Relaxed surfaces of Hf35C28GeSn3Sb10Tl (R3)

Miller indices refer to the conventional cell with roughly a = 8.7 Å, c = 63.3 Å. A slab's termination, or an adsorbate's site, needn't be the most stable one. Unless it was free, the lattice is the bulk crystal's, which may come from another functional.

A (0001) slab with O added as an adsorbate (28 C, 1 Ge, 35 Hf, 1 O, 10 Sb, 3 Sn and 1 Tl atoms), relaxed in RPBE with the first 49 atoms held:
79
Lattice="8.8211 0 0 -4.4106 7.6393 0 0 0 33.1937" pbc="T T F"
Sb 0 0 6.249
Sb 5.673 1.091 6.25
Sb 2.519 2.181 6.25
Sb -0.629 3.274 6.249
Sb 5.04 4.367 6.25
Sb 1.89 5.458 6.249
Sb -1.261 6.547 6.249
Hf 1.89 0.364 8.692
Hf 7.561 1.455 8.692
Hf 4.411 2.546 8.691
Hf 1.26 3.638 8.692
Hf -1.89 4.729 8.692
Hf 3.78 5.821 8.692
Hf 0.63 6.912 8.692
C 3.781 0.728 9.856
C 0.63 1.819 9.857
C 6.301 2.91 9.856
C 3.151 4.001 9.856
C 0 5.093 9.857
C -3.151 6.184 9.857
C 2.52 7.276 9.857
Hf 0 0 11.318
Hf 5.671 1.092 11.317
Hf 2.52 2.183 11.317
Hf -0.63 3.274 11.317
Hf 5.041 4.365 11.317
Hf 1.89 5.457 11.317
Hf -1.26 6.548 11.317
C 1.89 0.364 12.591
C 7.561 1.455 12.591
C 4.411 2.546 12.59
C 1.26 3.638 12.591
C -1.89 4.729 12.591
C 3.78 5.821 12.591
C 0.63 6.911 12.591
Hf 3.78 0.727 13.95
Hf 0.63 1.82 13.951
Hf 6.302 2.91 13.95
Hf 3.15 4.002 13.95
Hf 0 5.093 13.953
Hf -3.15 6.184 13.951
Hf 2.52 7.276 13.951
C 0 0 15.301
C 5.671 1.09 15.3
C 2.519 2.183 15.3
C -0.63 3.274 15.302
C 5.042 4.366 15.3
C 1.89 5.456 15.302
C -1.26 6.548 15.302
Hf 1.892 0.362 16.573
Hf 7.558 1.455 16.587
Hf 4.415 2.543 16.579
Hf 1.26 3.64 16.581
Hf -1.888 4.724 16.578
Hf 3.777 5.821 16.575
Hf 0.63 6.915 16.591
C 3.784 0.715 18.049
C 0.627 1.82 18.029
C 6.299 2.915 18.047
C 3.146 4 18.016
C 0.001 5.093 18.042
C -3.155 6.183 18.03
C 2.527 7.281 18.058
Hf 0.004 0.005 19.185
Hf 2.531 2.19 19.175
Hf -0.619 3.268 19.202
Hf 5.032 4.356 19.178
Hf 1.895 5.455 19.2
Hf -1.274 6.539 19.193
Hf 5.663 1.104 19.288
O 5.611 1.136 21.398
Ge 4.258 2.674 21.603
Sb 1.367 3.603 21.623
Sb -2.055 4.575 21.655
Sb 0.505 6.638 21.724
Sn 2.081 0.425 21.759
Sn 3.767 5.88 21.76
Sn 7.808 1.519 21.853
Tl -4.183 7.569 24.449

A (0001) slab with O added as an adsorbate (28 C, 1 Ge, 35 Hf, 1 O, 10 Sb, 3 Sn and 1 Tl atoms), relaxed in RPBE with the first 49 atoms held:
79
Lattice="8.8211 0 0 -4.4106 7.6393 0 0 0 33.1937" pbc="T T F"
Sb 0 0 6.249
Sb 5.673 1.091 6.25
Sb 2.519 2.181 6.25
Sb -0.629 3.274 6.249
Sb 5.04 4.367 6.25
Sb 1.89 5.458 6.249
Sb -1.261 6.547 6.249
Hf 1.89 0.364 8.692
Hf 7.561 1.455 8.692
Hf 4.411 2.546 8.691
Hf 1.26 3.638 8.692
Hf -1.89 4.729 8.692
Hf 3.78 5.821 8.692
Hf 0.63 6.912 8.692
C 3.781 0.728 9.856
C 0.63 1.819 9.857
C 6.301 2.91 9.856
C 3.151 4.001 9.856
C 0 5.093 9.857
C -3.151 6.184 9.857
C 2.52 7.276 9.857
Hf 0 0 11.318
Hf 5.671 1.092 11.317
Hf 2.52 2.183 11.317
Hf -0.63 3.274 11.317
Hf 5.041 4.365 11.317
Hf 1.89 5.457 11.317
Hf -1.26 6.548 11.317
C 1.89 0.364 12.591
C 7.561 1.455 12.591
C 4.411 2.546 12.59
C 1.26 3.638 12.591
C -1.89 4.729 12.591
C 3.78 5.821 12.591
C 0.63 6.911 12.591
Hf 3.78 0.727 13.95
Hf 0.63 1.82 13.951
Hf 6.302 2.91 13.95
Hf 3.15 4.002 13.95
Hf 0 5.093 13.953
Hf -3.15 6.184 13.951
Hf 2.52 7.276 13.951
C 0 0 15.301
C 5.671 1.09 15.3
C 2.519 2.183 15.3
C -0.63 3.274 15.302
C 5.042 4.366 15.3
C 1.89 5.456 15.302
C -1.26 6.548 15.302
Hf 1.894 0.362 16.585
Hf 7.563 1.457 16.574
Hf 4.41 2.545 16.57
Hf 1.259 3.639 16.58
Hf -1.89 4.731 16.592
Hf 3.781 5.819 16.575
Hf 0.624 6.91 16.586
C 3.78 0.727 18.043
C 0.628 1.823 18.032
C 6.302 2.913 18.023
C 3.143 4 18.029
C 2.524 7.28 18.023
C 0.003 5.093 18.067
C -3.152 6.177 18.058
Hf 0.002 0.008 19.179
Hf 5.671 1.092 19.178
Hf 2.53 2.187 19.193
Hf -0.634 3.266 19.2
Hf 5.029 4.341 19.187
Hf 1.899 5.468 19.193
Hf -1.271 6.555 19.29
O -1.275 6.479 21.376
Ge 4.369 2.362 21.532
Sb 1.269 3.773 21.628
Sn 7.595 1.449 21.717
Sn 3.886 5.791 21.736
Sb 0.89 7.06 21.741
Sb -2.132 4.35 21.771
Sn 1.825 0.621 21.873
Tl 4.248 7.601 24.441

A (0001) slab (28 C, 1 Ge, 35 Hf, 10 Sb, 3 Sn and 1 Tl atoms), relaxed in RPBE with the first 49 atoms held:
78
Lattice="8.8211 0 0 -4.4106 7.6393 0 0 0 33.1937" pbc="T T F"
Sb 0 0 6.249
Sb 5.673 1.091 6.25
Sb 2.519 2.181 6.25
Sb -0.629 3.274 6.249
Sb 5.04 4.367 6.25
Sb 1.89 5.458 6.249
Sb -1.261 6.547 6.249
Hf 1.89 0.364 8.692
Hf 7.561 1.455 8.692
Hf 4.411 2.546 8.691
Hf 1.26 3.638 8.692
Hf -1.89 4.729 8.692
Hf 3.78 5.821 8.692
Hf 0.63 6.912 8.692
C 3.781 0.728 9.856
C 0.63 1.819 9.857
C 6.301 2.91 9.856
C 3.151 4.001 9.856
C 0 5.093 9.857
C -3.151 6.184 9.857
C 2.52 7.276 9.857
Hf 0 0 11.318
Hf 5.671 1.092 11.317
Hf 2.52 2.183 11.317
Hf -0.63 3.274 11.317
Hf 5.041 4.365 11.317
Hf 1.89 5.457 11.317
Hf -1.26 6.548 11.317
C 1.89 0.364 12.591
C 7.561 1.455 12.591
C 4.411 2.546 12.59
C 1.26 3.638 12.591
C -1.89 4.729 12.591
C 3.78 5.821 12.591
C 0.63 6.911 12.591
Hf 3.78 0.727 13.95
Hf 0.63 1.82 13.951
Hf 6.302 2.91 13.95
Hf 3.15 4.002 13.95
Hf 0 5.093 13.953
Hf -3.15 6.184 13.951
Hf 2.52 7.276 13.951
C 0 0 15.301
C 5.671 1.09 15.3
C 2.519 2.183 15.3
C -0.63 3.274 15.302
C 5.042 4.366 15.3
C 1.89 5.456 15.302
C -1.26 6.548 15.302
Hf 1.89 0.362 16.581
Hf 7.563 1.456 16.581
Hf 4.41 2.546 16.572
Hf 1.26 3.639 16.585
Hf -1.888 4.729 16.585
Hf 3.779 5.821 16.581
Hf 0.629 6.91 16.585
C 3.786 0.724 18.031
C 0.629 1.815 18.039
C 6.302 2.917 18.031
C 3.145 3.998 18.032
C -3.153 6.186 18.039
C 2.524 7.276 18.038
C 0 5.093 18.055
Hf 0 -0.001 19.2
Hf 5.666 1.101 19.189
Hf 2.532 2.182 19.19
Hf -0.627 3.266 19.21
Hf 5.035 4.356 19.19
Hf 1.896 5.462 19.21
Hf -1.267 6.549 19.209
Ge 4.416 2.544 21.567
Sb 1.342 3.591 21.662
Sb -1.967 4.677 21.66
Sb 0.629 7.006 21.658
Sn 1.943 0.412 21.785
Sn 7.49 1.469 21.79
Sn 3.798 5.75 21.789
Tl -4.394 7.637 24.409
